Relaxed structures: R-3m Ti5Al2C3(0001) on Fm-3m SrO(100)

5 cells of Ti5Al2C3(0001) on 3 of SrO(100), with [10-10] along [001]; the film is strained by +0.9% and −2.9% in the plane and +0.7% along its normal. The learned potential PET-MAD placed the film on the substrate, for up to three pairs of terminations. DFT then relaxed up to 6 Å on each side of the interface, with the rest of the substrate held and the rest of the film rigid, and the same atoms of each slab alone.

The interface (10 Al, 15 C, 21 O, 21 Sr and 25 Ti atoms), relaxed in r2SCAN+rVV10:
92
Lattice="3.6408 3.6408 0 -7.2816 3.6408 0 0 0 46.08" pbc="T T F"
Sr 0 0 6.814
Sr -3.641 3.641 6.814
Sr 0 3.641 6.814
O -1.821 1.816 6.884
O -5.462 5.457 6.884
O -1.821 5.457 6.884
O -0.001 0.001 9.365
Sr -1.82 1.822 9.364
Sr 1.821 1.822 9.364
O -3.642 3.642 9.365
O -0.001 3.642 9.365
Sr -1.82 5.463 9.364
Sr 0 0 11.945
O -1.82 1.82 11.945
O 1.82 1.82 11.945
Sr -3.641 3.641 11.945
Sr 0 3.641 11.945
O -1.82 5.461 11.945
O 0 0 14.52
Sr -1.82 1.82 14.52
Sr 1.82 1.82 14.52
O -3.641 3.641 14.52
O 0 3.641 14.52
Sr -1.82 5.461 14.52
Sr 0 0 17.094
O -1.82 1.82 17.094
O 1.82 1.82 17.094
Sr -3.641 3.641 17.094
Sr 0 3.641 17.094
O -1.82 5.461 17.094
Sr -1.823 1.818 19.579
O -0.049 0.044 19.669
Sr 1.819 1.818 19.654
O -3.598 3.592 19.67
O -0.001 3.642 19.683
Sr -1.824 5.46 19.654
O 1.744 1.874 22.016
O -1.773 5.385 22.018
Sr -0.016 3.627 22.339
Sr -3.738 3.729 22.328
Sr -3.555 7.189 22.329
O -1.84 1.806 23.192
Ti -1.927 1.715 25.091
Ti 1.005 2.426 25.516
Ti -1.22 4.655 25.517
Ti -4.145 3.914 25.6
Ti -3.371 6.786 25.599
C -3.622 2.203 26.534
C -0.715 2.934 26.496
C 2.195 3.665 26.532
C -5.826 4.397 26.623
C -2.892 5.103 26.622
Ti 0.505 4.153 27.827
Ti -0.258 1.255 27.854
Ti -5.314 2.68 27.913
Ti -2.392 3.388 27.853
Ti -4.608 5.616 27.911
C -1.929 1.718 29.146
C 0.981 2.452 29.166
C -4.105 3.905 29.176
C -1.193 4.626 29.166
C -3.383 6.823 29.176
Ti -3.621 2.212 30.253
Ti -0.709 2.94 30.253
Ti 2.204 3.668 30.253
Ti -5.806 4.396 30.253
Ti -2.893 5.124 30.253
Al -0.216 1.247 32.545
Al -5.313 2.703 32.545
Al -2.401 3.431 32.545
Al 0.512 4.159 32.545
Al -4.585 5.616 32.545
Ti -3.619 2.212 34.802
Ti -0.706 2.94 34.802
Ti 2.206 3.668 34.802
Ti -5.804 4.396 34.802
Ti -2.891 5.124 34.802
C -1.923 1.722 35.954
C 0.99 2.45 35.954
C -4.108 3.907 35.954
C -1.195 4.635 35.954
C -3.38 6.819 35.954
Ti -0.228 1.234 37.12
Ti -5.325 2.69 37.12
Ti -2.413 3.418 37.12
Ti 0.5 4.147 37.12
Ti -4.597 5.603 37.12
Al -3.635 2.194 39.362
Al -0.722 2.922 39.362
Al 2.191 3.65 39.362
Al -5.819 4.378 39.362
Al -2.906 5.106 39.362

The strained slab of R-3m Ti5Al2C3(0001) alone (10 Al, 15 C and 25 Ti atoms), relaxed in r2SCAN+rVV10:
50
Lattice="3.6408 3.6408 0 -7.2816 3.6408 0 0 0 26.88" pbc="T T F"
Ti -1.941 1.709 6.531
Ti 0.971 2.437 6.531
Ti -4.126 3.894 6.531
Ti -1.213 4.622 6.531
Ti -3.398 6.806 6.531
C -3.636 2.199 7.573
C -0.723 2.928 7.573
C 2.19 3.656 7.573
C -5.82 4.384 7.573
C -2.907 5.112 7.573
Ti -0.236 1.229 8.9
Ti -5.333 2.686 8.9
Ti -2.42 3.414 8.9
Ti 0.493 4.142 8.9
Ti -4.605 5.598 8.9
C -1.932 1.717 10.187
C 0.981 2.445 10.187
C -4.117 3.901 10.187
C -1.204 4.629 10.187
C -3.388 6.814 10.187
Ti -3.627 2.207 11.271
Ti -0.715 2.935 11.271
Ti 2.198 3.664 11.271
Ti -5.812 4.392 11.271
Ti -2.899 5.12 11.271
Al -0.222 1.242 13.563
Al -5.319 2.699 13.563
Al -2.407 3.427 13.563
Al 0.506 4.155 13.563
Al -4.591 5.612 13.563
Ti -3.626 2.208 15.82
Ti -0.713 2.936 15.82
Ti 2.2 3.664 15.82
Ti -5.81 4.392 15.82
Ti -2.897 5.12 15.82
C -1.929 1.718 16.971
C 0.983 2.446 16.971
C -4.114 3.902 16.971
C -1.201 4.631 16.971
C -3.386 6.815 16.971
Ti -0.235 1.23 18.137
Ti -5.332 2.686 18.137
Ti -2.419 3.414 18.137
Ti 0.494 4.142 18.137
Ti -4.604 5.599 18.137
Al -3.641 2.189 20.379
Al -0.728 2.918 20.379
Al 2.184 3.646 20.379
Al -5.825 4.374 20.379
Al -2.913 5.102 20.379

The interface (10 Al, 15 C, 21 O, 21 Sr and 25 Ti atoms), relaxed in r2SCAN+rVV10:
92
Lattice="3.6408 3.6408 0 -7.2816 3.6408 0 0 0 46.08" pbc="T T F"
Sr 0 0 6.963
O -1.821 1.816 7.034
Sr -3.641 3.641 6.963
Sr 0 3.641 6.963
O -5.462 5.457 7.034
O -1.821 5.457 7.034
O -0.001 0.001 9.514
Sr -1.82 1.822 9.513
Sr 1.821 1.822 9.513
O -3.642 3.642 9.514
O -0.001 3.642 9.514
Sr -1.82 5.463 9.513
Sr 0 0 12.094
O -1.82 1.82 12.094
O 1.82 1.82 12.094
Sr -3.641 3.641 12.094
Sr 0 3.641 12.094
O -1.82 5.461 12.094
O 0 0 14.669
Sr -1.82 1.82 14.669
Sr 1.82 1.82 14.669
O -3.641 3.641 14.669
O 0 3.641 14.669
Sr -1.82 5.461 14.669
Sr 0 0 17.243
O -1.82 1.82 17.243
O 1.82 1.82 17.243
Sr -3.641 3.641 17.243
Sr 0 3.641 17.243
O -1.82 5.461 17.243
O -0.05 0.032 19.844
Sr -1.825 1.817 19.815
O -3.637 3.64 19.806
O 0.037 3.587 19.845
Sr -5.461 5.452 19.814
Sr -1.819 5.458 19.757
O -1.799 5.472 22.069
Sr -3.63 3.642 22.427
Sr -0.052 3.692 22.473
Sr -3.581 7.22 22.473
O -1.757 1.713 22.824
O 1.721 1.871 22.826
Al -1.722 1.794 24.782
Al 1.808 1.898 24.783
Al -3.649 3.616 25.445
Al -0.897 4.398 25.377
Al -2.871 6.365 25.373
Ti -0.27 2.636 27.421
Ti 2.642 3.364 27.419
Ti -3.172 1.918 27.499
Ti -5.354 4.1 27.498
Ti -2.439 4.833 27.572
C 0.211 0.946 28.531
C 0.954 3.843 28.534
C -1.935 3.114 28.59
C -4.158 5.337 28.588
C -1.215 6.057 28.612
Ti -1.466 1.427 29.851
Ti 1.437 2.166 29.851
Ti -3.653 3.619 29.884
Ti -0.73 4.337 29.873
Ti -2.935 6.541 29.873
C -3.165 1.92 31.159
C -0.253 2.648 31.159
C 2.66 3.376 31.159
C -5.35 4.105 31.159
C -2.437 4.833 31.159
Ti 0.237 0.953 32.252
Ti -1.947 3.138 32.252
Ti 0.966 3.866 32.252
Ti -4.131 5.322 32.252
Ti -1.219 6.051 32.252
Al -1.454 1.445 34.544
Al 1.458 2.173 34.544
Al -3.639 3.629 34.544
Al -0.726 4.358 34.544
Al -2.911 6.542 34.544
Ti 0.236 0.95 36.809
Ti -1.948 3.135 36.809
Ti 0.965 3.863 36.809
Ti -4.133 5.319 36.809
Ti -1.22 6.047 36.809
C -3.167 1.916 37.962
C -0.255 2.644 37.962
C 2.658 3.372 37.962
C -5.352 4.1 37.962
C -2.439 4.828 37.962
Ti -1.473 1.428 39.123
Ti 1.44 2.156 39.123
Ti -3.658 3.612 39.123
Ti -0.745 4.341 39.123
Ti -2.929 6.525 39.123

The strained slab of R-3m Ti5Al2C3(0001) alone (10 Al, 15 C and 25 Ti atoms), relaxed in r2SCAN+rVV10:
50
Lattice="3.6408 3.6408 0 -7.2816 3.6408 0 0 0 28" pbc="T T F"
Al -0.769 4.306 7.05
Al -1.497 1.392 7.051
Al 1.417 2.121 7.05
Al -3.681 3.577 7.05
Al -2.954 6.491 7.05
Ti -3.181 1.896 9.299
Ti -0.269 2.625 9.299
Ti 2.643 3.353 9.3
Ti -5.367 4.082 9.299
Ti -2.454 4.81 9.3
C 0.223 0.929 10.4
C -1.962 3.114 10.399
C 0.951 3.842 10.399
C -4.146 5.298 10.399
C -1.234 6.027 10.399
Ti -1.475 1.418 11.688
Ti 1.437 2.145 11.688
Ti -3.66 3.601 11.687
Ti -0.748 4.33 11.687
Ti -2.932 6.514 11.688
C -3.171 1.904 12.986
C -0.259 2.632 12.986
C 2.654 3.36 12.986
C -5.356 4.088 12.986
C -2.443 4.817 12.986
Ti 0.231 0.937 14.079
Ti -1.953 3.122 14.079
Ti 0.959 3.85 14.079
Ti -4.138 5.306 14.079
Ti -1.225 6.034 14.079
Al -1.461 1.429 16.371
Al 1.452 2.157 16.371
Al -3.645 3.613 16.371
Al -0.733 4.341 16.371
Al -2.917 6.526 16.371
Ti 0.23 0.934 18.636
Ti -1.954 3.119 18.636
Ti 0.958 3.847 18.636
Ti -4.139 5.303 18.636
Ti -1.226 6.031 18.636
C -3.174 1.899 19.789
C -0.261 2.628 19.789
C 2.652 3.356 19.789
C -5.358 4.084 19.789
C -2.446 4.812 19.789
Ti -1.479 1.412 20.95
Ti 1.433 2.14 20.95
Ti -3.664 3.596 20.95
Ti -0.751 4.324 20.95
Ti -2.936 6.509 20.95

The interface (10 Al, 15 C, 21 O, 21 Sr and 25 Ti atoms), relaxed in r2SCAN+rVV10:
92
Lattice="3.6408 3.6408 0 -7.2816 3.6408 0 0 0 46.08" pbc="T T F"
Sr 0 0 6.979
O -1.821 1.816 7.05
Sr -3.641 3.641 6.979
Sr 0 3.641 6.979
O -5.462 5.457 7.05
O -1.821 5.457 7.05
O -0.001 0.001 9.53
Sr -1.82 1.822 9.529
Sr 1.821 1.822 9.529
O -3.642 3.642 9.53
O -0.001 3.642 9.53
Sr -1.82 5.463 9.529
Sr 0 0 12.111
O -1.82 1.82 12.111
O 1.82 1.82 12.111
Sr -3.641 3.641 12.111
Sr 0 3.641 12.111
O -1.82 5.461 12.111
O 0 0 14.685
Sr -1.82 1.82 14.685
Sr 1.82 1.82 14.685
O -3.641 3.641 14.685
O 0 3.641 14.685
Sr -1.82 5.461 14.685
Sr 0 0 17.259
O -1.82 1.82 17.259
O 1.82 1.82 17.259
Sr -3.641 3.641 17.259
Sr 0 3.641 17.259
O -1.82 5.461 17.259
O 0.003 0.003 19.824
Sr -1.811 1.826 19.83
Sr 1.824 1.825 19.772
Sr -1.816 5.472 19.829
O -3.586 3.61 19.86
O -0.032 3.696 19.861
O 1.813 1.815 22.084
Sr -0.001 0.002 22.441
Sr 0.062 3.594 22.484
Sr -3.689 3.706 22.484
O -1.871 1.934 22.834
O -1.706 5.416 22.836
Al -1.911 1.861 24.796
Al -1.782 5.385 24.797
Al 0.913 2.888 25.383
Al -4.39 4.566 25.38
Al 0.029 0.034 25.454
Ti -2.619 3.925 27.387
Ti 0.285 4.661 27.387
Ti -0.452 1.735 27.485
Ti -5.549 3.191 27.483
Ti 2.457 2.457 27.564
C -3.831 2.708 28.574
C -0.931 3.449 28.579
C 1.956 4.177 28.647
C -3.104 5.598 28.646
C 1.235 1.236 28.676
Ti -2.158 2.234 29.751
Ti 0.741 2.96 29.783
Ti -7.253 3.667 29.798
Ti -4.32 4.382 29.783
Ti -1.407 5.126 29.752
Al -0.466 1.712 32.059
Al -5.563 3.169 32.059
Al -2.651 3.897 32.059
Al 0.262 4.625 32.059
Al -4.835 6.081 32.059
Ti -2.161 2.201 34.352
Ti 0.751 2.929 34.352
Ti -7.258 3.657 34.352
Ti -4.346 4.386 34.352
Ti -1.433 5.114 34.352
C -3.854 2.693 35.439
C -0.941 3.421 35.439
C 1.972 4.149 35.439
C -6.038 4.877 35.439
C -3.125 5.605 35.439
Ti -0.455 1.725 36.728
Ti -5.552 3.182 36.728
Ti -2.639 3.91 36.728
Ti 0.273 4.638 36.728
Ti -4.824 6.094 36.728
C -2.15 2.212 38.049
C 0.762 2.94 38.049
C -7.247 3.668 38.049
C -4.335 4.396 38.049
C -1.422 5.124 38.049
Ti -3.842 2.704 39.121
Ti -0.929 3.432 39.121
Ti 1.983 4.161 39.121
Ti -6.026 4.889 39.121
Ti -3.114 5.617 39.121

The strained slab of R-3m Ti5Al2C3(0001) alone (10 Al, 15 C and 25 Ti atoms), relaxed in r2SCAN+rVV10:
50
Lattice="3.6408 3.6408 0 -7.2816 3.6408 0 0 0 26.88" pbc="T T F"
Al 0.073 0.085 6.497
Al -2.111 2.269 6.497
Al 0.801 2.997 6.497
Al -4.296 4.454 6.497
Al -1.384 5.182 6.497
Ti -0.427 1.768 8.724
Ti 2.485 2.496 8.724
Ti -5.524 3.224 8.724
Ti -2.612 3.952 8.724
Ti 0.301 4.68 8.724
C 1.27 1.279 9.893
C -3.828 2.736 9.893
C -0.915 3.464 9.893
C 1.998 4.192 9.893
C -3.099 5.648 9.893
Ti 0.053 0.062 11.035
Ti -2.132 2.247 11.035
Ti 0.781 2.975 11.035
Ti -4.316 4.431 11.035
Ti -1.403 5.16 11.035
Al -0.444 1.749 13.316
Al 2.468 2.477 13.316
Al -5.542 3.205 13.316
Al -2.629 3.933 13.316
Al 0.284 4.661 13.316
Ti 0.045 0.053 15.609
Ti -2.14 2.237 15.609
Ti 0.773 2.966 15.609
Ti -4.324 4.422 15.609
Ti -1.412 5.15 15.609
C 1.265 1.273 16.697
C -3.832 2.729 16.697
C -0.919 3.457 16.697
C 1.993 4.185 16.697
C -3.104 5.641 16.697
Ti -0.433 1.762 17.986
Ti 2.48 2.49 17.986
Ti -5.53 3.218 17.986
Ti -2.618 3.946 17.986
Ti 0.295 4.674 17.986
C 0.056 0.064 19.307
C -2.129 2.248 19.307
C 0.784 2.976 19.307
C -4.313 4.433 19.307
C -1.401 5.161 19.307
Ti 1.277 1.284 20.379
Ti -3.82 2.741 20.379
Ti -0.908 3.469 20.379
Ti 2.005 4.197 20.379
Ti -3.092 5.653 20.379
